Relaxed structures: Pmc21 AlGaN2(010) [wurtzite (10-10)] on Pmc21 InGaN2(100) [wurtzite (11-20)]

4 cells of AlGaN2(010) on 2 of InGaN2(100), with [10-1] along [010]; the film is strained by +3.4% and −3.6% in the plane and +0.3% along its normal. The learned potential PET-MAD placed the film on the substrate, for up to three pairs of terminations. DFT then relaxed up to 6 Å on each side of the interface, with the rest of the substrate held and the rest of the film rigid, and the same atoms of each slab alone.

The interface (32 Al, 60 Ga, 28 In and 120 N atoms), relaxed in r2SCAN+rVV10:
240
Lattice="0 5.8485 0 -10.8993 0 0 0 0 57.6" pbc="T T F"
N -9.008 2.066 7.031
N -3.558 2.066 7.031
N -6.283 3.784 7.027
N -0.834 3.784 7.027
Ga -10.81 2.215 7.355
Ga -5.36 2.215 7.355
Ga -8.083 3.635 7.354
Ga -2.634 3.635 7.354
In -8.194 0.974 8.666
In -2.745 0.974 8.666
In -5.47 4.876 8.665
In -0.02 4.876 8.665
N -6.027 1.088 8.771
N -0.578 1.088 8.771
N -8.751 4.763 8.772
N -3.301 4.763 8.772
Ga -10.889 2.002 10.444
Ga -5.44 2.002 10.444
N -8.943 2.067 10.394
N -3.494 2.067 10.394
Ga -8.164 3.847 10.444
N -6.217 3.783 10.391
Ga -2.714 3.847 10.444
N -0.767 3.783 10.391
In -8.173 1.012 12.079
In -2.724 1.012 12.079
N -6.003 1.078 12.079
N -0.553 1.078 12.079
In -10.898 4.837 12.079
N -8.728 4.771 12.079
In -5.449 4.837 12.079
N -3.278 4.771 12.079
Ga -10.892 1.987 13.75
Ga -5.442 1.987 13.75
N -8.948 2.085 13.75
N -3.499 2.085 13.75
N -6.223 3.763 13.75
N -0.774 3.763 13.75
Ga -8.167 3.862 13.75
Ga -2.717 3.862 13.75
In -8.173 1.012 15.42
In -2.724 1.012 15.42
N -6.003 1.078 15.42
N -0.553 1.078 15.42
In -10.898 4.837 15.42
N -8.728 4.771 15.42
In -5.449 4.837 15.42
N -3.278 4.771 15.42
Ga -10.892 1.987 17.091
Ga -5.442 1.987 17.091
N -8.948 2.085 17.091
N -3.499 2.085 17.091
N -6.223 3.763 17.091
N -0.774 3.763 17.091
Ga -8.167 3.862 17.091
Ga -2.717 3.862 17.091
In -8.173 1.012 18.761
In -2.724 1.012 18.761
N -6.003 1.078 18.761
N -0.553 1.078 18.761
In -10.898 4.837 18.761
N -8.728 4.771 18.761
In -5.449 4.837 18.761
N -3.278 4.771 18.761
Ga -10.892 1.987 20.432
Ga -5.442 1.987 20.432
N -8.948 2.085 20.432
N -3.499 2.085 20.432
N -6.223 3.763 20.432
N -0.774 3.763 20.432
Ga -8.167 3.862 20.432
Ga -2.717 3.862 20.432
In -8.173 1.012 22.102
In -2.724 1.012 22.102
N -6.003 1.078 22.102
N -0.553 1.078 22.102
In -10.898 4.837 22.102
N -8.728 4.771 22.102
In -5.449 4.837 22.102
N -3.278 4.771 22.102
Ga -10.892 1.987 23.773
Ga -5.442 1.987 23.773
N -8.948 2.085 23.773
N -3.499 2.085 23.773
N -6.223 3.763 23.773
N -0.774 3.763 23.773
Ga -8.167 3.862 23.773
Ga -2.717 3.862 23.773
N -3.312 4.809 25.334
N -6.015 0.975 25.402
In -2.733 1.017 25.404
In -10.853 4.917 25.414
In -8.184 1.013 25.468
N -0.56 1.166 25.491
In -5.484 4.728 25.514
N -8.693 4.753 25.456
N -3.58 2.233 27.005
Ga -2.646 3.965 26.959
Ga -5.49 1.743 27.115
Ga -0.001 2.191 27.142
N -0.723 3.982 27.139
N -8.97 2.054 27.187
N -6.284 3.514 27.169
Ga -8.211 3.843 27.183
N -3.191 4.959 28.449
In -2.726 1.075 28.485
N -5.983 0.539 28.661
In -5.143 4.373 28.713
N -8.903 4.77 28.719
In -8.147 0.99 28.828
N -0.701 1.574 28.864
In -0.184 5.227 28.892
Ga -0.588 2.738 30.582
Ga -6.091 0.395 30.661
N -4.48 3.301 30.665
Ga -8.799 4.5 30.662
N -1.454 4.502 30.703
N -7.286 1.879 30.767
N -9.851 0.268 30.884
Ga -3.45 1.787 31.061
Al -3.239 4.545 31.385
N -7.059 4.756 31.546
N -4.374 0.265 31.601
N -9.842 3.139 31.591
Al -6.157 3.114 31.55
Al -8.853 1.558 31.682
N -1.68 1.584 31.695
Al -0.582 5.825 31.671
N -5.743 2.451 33.309
N -3.007 3.915 33.252
Al -4.741 0.828 33.41
N -8.46 0.988 33.424
Al -1.973 2.31 33.421
Al -10.171 3.75 33.362
Al -7.448 5.249 33.359
N -0.29 5.339 33.44
N -8.497 3.969 34.249
Ga -10.159 0.832 34.32
N -3.069 1.043 34.278
Ga -7.428 2.323 34.303
N -0.319 2.491 34.282
Ga -4.694 3.765 34.257
Ga -2.005 5.219 34.294
N -5.783 5.412 34.271
Ga -6.077 0.111 36.119
N -9.864 0.31 36.142
Ga -3.352 1.573 36.119
N -7.14 1.772 36.142
Ga -0.627 3.035 36.119
N -4.415 3.235 36.142
Ga -8.802 4.497 36.119
N -1.69 4.697 36.142
Al -0.631 0.107 37.031
Al -8.805 1.569 37.031
Al -6.08 3.032 37.031
Al -3.355 4.494 37.031
N -4.377 0.247 37.075
N -1.652 1.709 37.075
N -9.827 3.171 37.075
N -7.102 4.633 37.075
Al -4.717 0.839 38.831
N -8.466 0.978 38.787
Al -1.993 2.301 38.831
N -5.741 2.44 38.787
Al -10.167 3.763 38.831
N -3.016 3.902 38.787
Al -7.442 5.225 38.831
N -0.291 5.364 38.787
Ga -10.164 0.842 39.743
N -3.052 1.042 39.72
Ga -7.439 2.304 39.743
N -0.327 2.504 39.72
Ga -4.715 3.766 39.743
N -8.501 3.966 39.72
Ga -1.99 5.228 39.743
N -5.777 5.428 39.72
Ga -6.077 0.111 41.571
N -9.864 0.31 41.593
Ga -3.352 1.573 41.571
N -7.14 1.772 41.593
Ga -0.627 3.035 41.571
N -4.415 3.235 41.593
Ga -8.802 4.497 41.571
N -1.69 4.697 41.593
Al -0.631 0.107 42.482
N -4.377 0.247 42.527
Al -8.805 1.569 42.482
N -1.652 1.709 42.527
Al -6.08 3.032 42.482
N -9.827 3.171 42.527
Al -3.355 4.494 42.482
N -7.102 4.633 42.527
N -8.466 0.978 44.238
N -5.741 2.44 44.238
N -3.016 3.902 44.238
N -0.291 5.364 44.238
Al -4.717 0.839 44.282
Al -1.993 2.301 44.282
Al -10.167 3.763 44.282
Al -7.442 5.225 44.282
Ga -10.164 0.842 45.194
N -3.052 1.042 45.171
Ga -7.439 2.304 45.194
N -0.327 2.504 45.171
Ga -4.715 3.766 45.194
N -8.501 3.966 45.171
Ga -1.99 5.228 45.194
N -5.777 5.428 45.171
Ga -6.066 0.1 47.029
N -9.864 0.301 47.042
Ga -3.342 1.562 47.029
N -7.14 1.763 47.042
Ga -0.617 3.024 47.029
N -4.415 3.225 47.042
Ga -8.791 4.486 47.029
N -1.69 4.687 47.042
Al -0.64 0.12 47.884
Al -8.815 1.582 47.884
Al -6.09 3.044 47.884
Al -3.365 4.506 47.884
N -4.379 0.255 47.975
N -1.654 1.718 47.975
N -9.829 3.18 47.975
N -7.104 4.642 47.975
N -8.467 0.966 49.695
N -5.742 2.428 49.695
N -3.018 3.89 49.695
N -0.293 5.352 49.695
Al -4.71 0.831 49.809
Al -1.985 2.293 49.809
Al -10.16 3.755 49.809
Al -7.435 5.217 49.809
Ga -10.25 1 50.361
Ga -7.525 2.462 50.361
Ga -4.801 3.924 50.361
Ga -2.076 5.386 50.361
N -3.055 1.04 50.584
N -0.331 2.502 50.584
N -8.505 3.964 50.584
N -5.78 5.426 50.584

The strained slab of Pmc21 AlGaN2(010) [wurtzite (10-10)] alone (32 Al, 32 Ga and 64 N atoms), relaxed in r2SCAN+rVV10:
128
Lattice="0 5.8485 0 -10.8993 0 0 0 0 33.6" pbc="T T F"
N -9.853 0.29 6.871
N -7.129 1.752 6.871
N -4.404 3.215 6.871
N -1.679 4.677 6.871
Ga -6.156 0.247 7.082
Ga -3.431 1.709 7.083
Ga -0.706 3.171 7.083
Ga -8.88 4.633 7.082
Al -0.61 0.086 7.64
Al -8.784 1.548 7.64
Al -6.059 3.01 7.64
Al -3.334 4.472 7.64
N -4.375 0.219 7.758
N -1.65 1.681 7.758
N -9.824 3.143 7.758
N -7.099 4.606 7.758
N -8.459 0.978 9.483
N -5.734 2.441 9.483
N -3.009 3.903 9.483
N -0.284 5.365 9.483
Al -4.721 0.841 9.566
Al -1.996 2.303 9.566
Al -10.171 3.765 9.566
Al -7.446 5.227 9.566
Ga -10.147 0.827 10.423
N -3.05 1.025 10.416
Ga -7.423 2.289 10.423
N -0.325 2.487 10.416
Ga -4.698 3.751 10.423
N -8.499 3.95 10.416
Ga -1.973 5.213 10.423
N -5.775 5.412 10.416
Ga -6.072 0.105 12.262
N -9.86 0.304 12.284
Ga -3.348 1.567 12.262
N -7.135 1.766 12.284
Ga -0.623 3.029 12.262
N -4.411 3.228 12.284
Ga -8.797 4.491 12.262
N -1.686 4.69 12.284
Al -0.626 0.101 13.174
N -4.373 0.241 13.218
Al -8.801 1.563 13.174
N -1.648 1.703 13.218
Al -6.076 3.025 13.174
N -9.823 3.165 13.218
Al -3.351 4.487 13.174
N -7.098 4.627 13.218
N -8.461 0.972 14.93
N -5.737 2.434 14.93
N -3.012 3.896 14.93
N -0.287 5.358 14.93
Al -4.713 0.833 14.973
Al -1.988 2.295 14.973
Al -10.163 3.757 14.973
Al -7.438 5.219 14.973
Ga -10.16 0.836 15.886
N -3.048 1.036 15.863
Ga -7.435 2.298 15.886
N -0.323 2.498 15.863
Ga -4.71 3.76 15.886
N -8.497 3.96 15.863
Ga -1.986 5.222 15.886
N -5.772 5.422 15.863
Ga -6.072 0.105 17.713
N -9.86 0.304 17.736
Ga -3.348 1.567 17.713
N -7.135 1.766 17.736
Ga -0.623 3.029 17.713
N -4.411 3.228 17.736
Ga -8.797 4.491 17.713
N -1.686 4.69 17.736
Al -0.626 0.101 18.625
Al -8.801 1.563 18.625
Al -6.076 3.025 18.625
Al -3.351 4.487 18.625
N -4.373 0.241 18.669
N -1.648 1.703 18.669
N -9.823 3.165 18.669
N -7.098 4.627 18.669
Al -4.713 0.833 20.425
N -8.461 0.972 20.381
Al -1.988 2.295 20.425
N -5.737 2.434 20.381
Al -10.163 3.757 20.425
N -3.012 3.896 20.381
Al -7.438 5.219 20.425
N -0.287 5.358 20.381
Ga -10.16 0.836 21.337
N -3.048 1.036 21.314
Ga -7.435 2.298 21.337
N -0.323 2.498 21.314
Ga -4.71 3.76 21.337
N -8.497 3.96 21.314
Ga -1.986 5.222 21.337
N -5.772 5.422 21.314
Ga -6.062 0.093 23.172
N -9.86 0.294 23.185
Ga -3.337 1.556 23.172
N -7.135 1.757 23.185
Ga -0.613 3.018 23.172
N -4.411 3.219 23.185
Ga -8.787 4.48 23.172
N -1.686 4.681 23.185
Al -0.636 0.114 24.026
Al -8.81 1.576 24.026
Al -6.086 3.038 24.026
Al -3.361 4.5 24.026
N -4.375 0.249 24.118
N -1.65 1.711 24.118
N -9.825 3.173 24.118
N -7.1 4.636 24.118
N -8.463 0.96 25.838
N -5.738 2.422 25.838
N -3.014 3.884 25.838
N -0.289 5.346 25.838
Al -4.706 0.824 25.951
Al -1.981 2.286 25.951
Al -10.156 3.749 25.951
Al -7.431 5.211 25.951
Ga -10.246 0.993 26.504
Ga -7.521 2.455 26.504
Ga -4.796 3.918 26.504
Ga -2.071 5.38 26.504
N -3.051 1.033 26.727
N -0.326 2.495 26.727
N -8.501 3.958 26.727
N -5.776 5.42 26.727

The interface (32 Al, 60 Ga, 28 In and 120 N atoms), relaxed in r2SCAN+rVV10:
240
Lattice="0 5.8485 0 -10.8993 0 0 0 0 57.6" pbc="T T F"
N -6.009 1.085 7.107
N -0.559 1.085 7.107
N -8.734 4.765 7.107
N -3.285 4.765 7.107
In -8.06 0.889 7.215
In -2.61 0.889 7.215
In -10.787 4.96 7.212
In -5.337 4.96 7.212
Ga -10.898 1.978 8.724
Ga -5.448 1.978 8.724
N -8.953 2.096 8.717
N -3.503 2.096 8.717
N -6.228 3.754 8.715
N -0.779 3.754 8.715
Ga -8.172 3.872 8.724
Ga -2.723 3.872 8.724
In -8.17 1.014 10.424
In -2.72 1.014 10.424
N -5.995 1.08 10.423
N -0.546 1.08 10.423
In -10.895 4.834 10.423
N -8.721 4.769 10.424
In -5.446 4.834 10.423
N -3.271 4.769 10.424
Ga -10.892 1.987 12.084
Ga -5.442 1.987 12.084
N -8.948 2.085 12.084
N -3.499 2.085 12.084
N -6.223 3.763 12.084
N -0.774 3.763 12.084
Ga -8.167 3.862 12.084
Ga -2.717 3.862 12.084
In -8.173 1.012 13.755
In -2.724 1.012 13.755
N -6.003 1.078 13.755
N -0.553 1.078 13.755
In -10.898 4.837 13.755
N -8.728 4.771 13.755
In -5.449 4.837 13.755
N -3.278 4.771 13.755
Ga -10.892 1.987 15.425
Ga -5.442 1.987 15.425
N -8.948 2.085 15.425
N -3.499 2.085 15.425
N -6.223 3.763 15.425
N -0.774 3.763 15.425
Ga -8.167 3.862 15.425
Ga -2.717 3.862 15.425
In -8.173 1.012 17.096
In -2.724 1.012 17.096
N -6.003 1.078 17.096
N -0.553 1.078 17.096
In -10.898 4.837 17.096
N -8.728 4.771 17.096
In -5.449 4.837 17.096
N -3.278 4.771 17.096
Ga -10.892 1.987 18.766
Ga -5.442 1.987 18.766
N -8.948 2.085 18.766
N -3.499 2.085 18.766
N -6.223 3.763 18.766
N -0.774 3.763 18.766
Ga -8.167 3.862 18.766
Ga -2.717 3.862 18.766
In -8.173 1.012 20.437
In -2.724 1.012 20.437
N -6.003 1.078 20.437
N -0.553 1.078 20.437
In -10.898 4.837 20.437
N -8.728 4.771 20.437
In -5.449 4.837 20.437
N -3.278 4.771 20.437
Ga -10.892 1.987 22.107
Ga -5.442 1.987 22.107
N -8.948 2.085 22.107
N -3.499 2.085 22.107
N -6.223 3.763 22.107
N -0.774 3.763 22.107
Ga -8.167 3.862 22.107
Ga -2.717 3.862 22.107
In -8.173 1.012 23.778
In -2.724 1.012 23.778
N -6.003 1.078 23.778
N -0.553 1.078 23.778
In -10.898 4.837 23.778
N -8.728 4.771 23.778
In -5.449 4.837 23.778
N -3.278 4.771 23.778
Ga -5.433 1.962 25.368
Ga -10.885 2.061 25.429
N -8.942 2.134 25.446
Ga -8.136 3.895 25.409
N -3.488 2.024 25.488
N -6.192 3.737 25.472
Ga -2.721 3.815 25.47
N -0.775 3.837 25.48
N -6.091 0.879 26.905
N -8.735 4.936 26.989
In -2.668 0.846 27.117
N -0.554 1.25 27.128
In -10.893 4.989 27.135
In -8.224 1.158 27.222
N -3.276 4.622 27.202
In -5.406 4.733 27.236
Ga -5.367 1.896 28.263
Ga -8.106 4.014 28.515
N -3.588 1.83 28.732
Ga -0.016 2.309 28.733
N -6.341 3.403 28.656
N -9.008 2.391 28.798
Ga -2.671 3.62 28.87
N -0.799 4.162 28.885
N -7.936 5.824 30.303
N -10.878 1.403 30.454
Al -8.937 1.561 30.582
Ga -0.83 5.506 30.553
Ga -3.521 1.467 30.669
Ga -6.143 3.217 30.66
N -5.073 4.741 30.699
N -2.518 3.126 30.784
Ga -8.96 4.519 31.123
Al -6.28 0.028 31.405
N -2.486 0.083 31.497
N -5.3 1.66 31.454
Al -0.858 2.704 31.534
N -7.936 2.966 31.472
Al -3.562 4.386 31.608
N -10.723 4.309 31.651
N -9.383 0.694 33.222
N -6.669 5.161 33.179
Al -2.193 0.614 33.308
Al -4.934 2.117 33.293
N -1.186 2.193 33.293
Al -7.642 3.492 33.311
N -3.915 3.707 33.321
Al -10.402 5 33.395
N -3.885 0.822 34.149
Ga -7.722 0.604 34.162
Ga -10.353 2.024 34.174
N -6.591 2.253 34.185
Ga -2.218 3.523 34.225
N -9.309 3.698 34.189
Ga -4.984 5.029 34.2
N -1.18 5.179 34.203
Ga -3.583 1.339 36.028
Ga -6.308 2.802 36.028
Ga -9.033 4.264 36.028
Ga -0.858 5.726 36.028
N -7.97 0.076 36.051
N -10.695 1.539 36.051
N -2.52 3.001 36.051
N -5.245 4.463 36.051
Al -9.029 1.336 36.94
Al -0.855 2.798 36.94
Al -3.58 4.26 36.94
Al -6.304 5.722 36.94
N -2.558 0.013 36.984
N -5.283 1.475 36.984
N -8.008 2.937 36.984
N -10.732 4.399 36.984
Al -2.218 0.605 38.74
N -9.369 0.744 38.696
Al -4.942 2.067 38.74
N -1.194 2.207 38.696
Al -7.667 3.53 38.74
N -3.919 3.669 38.696
Al -10.392 4.992 38.74
N -6.644 5.131 38.696
N -3.883 0.808 39.629
N -6.608 2.27 39.629
N -9.333 3.732 39.629
N -1.158 5.194 39.629
Ga -7.67 0.608 39.652
Ga -10.395 2.07 39.652
Ga -2.22 3.532 39.652
Ga -4.945 4.995 39.652
N -7.97 0.076 41.502
Ga -3.583 1.339 41.48
N -10.695 1.539 41.502
Ga -6.308 2.802 41.48
N -2.52 3.001 41.502
Ga -9.033 4.264 41.48
N -5.245 4.463 41.502
Ga -0.858 5.726 41.48
N -2.558 0.013 42.436
Al -9.029 1.336 42.391
N -5.283 1.475 42.436
Al -0.855 2.798 42.391
N -8.008 2.937 42.436
Al -3.58 4.26 42.391
N -10.732 4.399 42.436
Al -6.304 5.722 42.391
N -9.369 0.744 44.147
N -1.194 2.207 44.147
N -3.919 3.669 44.147
N -6.644 5.131 44.147
Al -2.218 0.605 44.191
Al -4.942 2.067 44.191
Al -7.667 3.53 44.191
Al -10.392 4.992 44.191
Ga -7.67 0.608 45.103
N -3.883 0.808 45.08
Ga -10.395 2.07 45.103
N -6.608 2.27 45.08
Ga -2.22 3.532 45.103
N -9.333 3.732 45.08
Ga -4.945 4.995 45.103
N -1.158 5.194 45.08
Ga -3.593 1.328 46.938
Ga -6.318 2.79 46.938
Ga -9.043 4.252 46.938
Ga -0.869 5.714 46.938
N -7.97 0.067 46.951
N -10.695 1.529 46.951
N -2.52 2.991 46.951
N -5.245 4.453 46.951
Al -9.02 1.348 47.792
Al -0.845 2.811 47.792
Al -3.57 4.273 47.792
Al -6.295 5.735 47.792
N -2.556 0.022 47.884
N -5.281 1.484 47.884
N -8.006 2.946 47.884
N -10.73 4.408 47.884
N -9.367 0.732 49.604
N -1.192 2.194 49.604
N -3.917 3.656 49.604
N -6.642 5.119 49.604
Al -2.225 0.597 49.718
Al -4.95 2.059 49.718
Al -7.674 3.521 49.718
Al -10.399 4.983 49.718
Ga -7.584 0.766 50.27
Ga -10.309 2.228 50.27
Ga -2.135 3.69 50.27
Ga -4.859 5.152 50.27
N -3.88 0.806 50.493
N -6.604 2.268 50.493
N -9.329 3.73 50.493
N -1.155 5.192 50.493
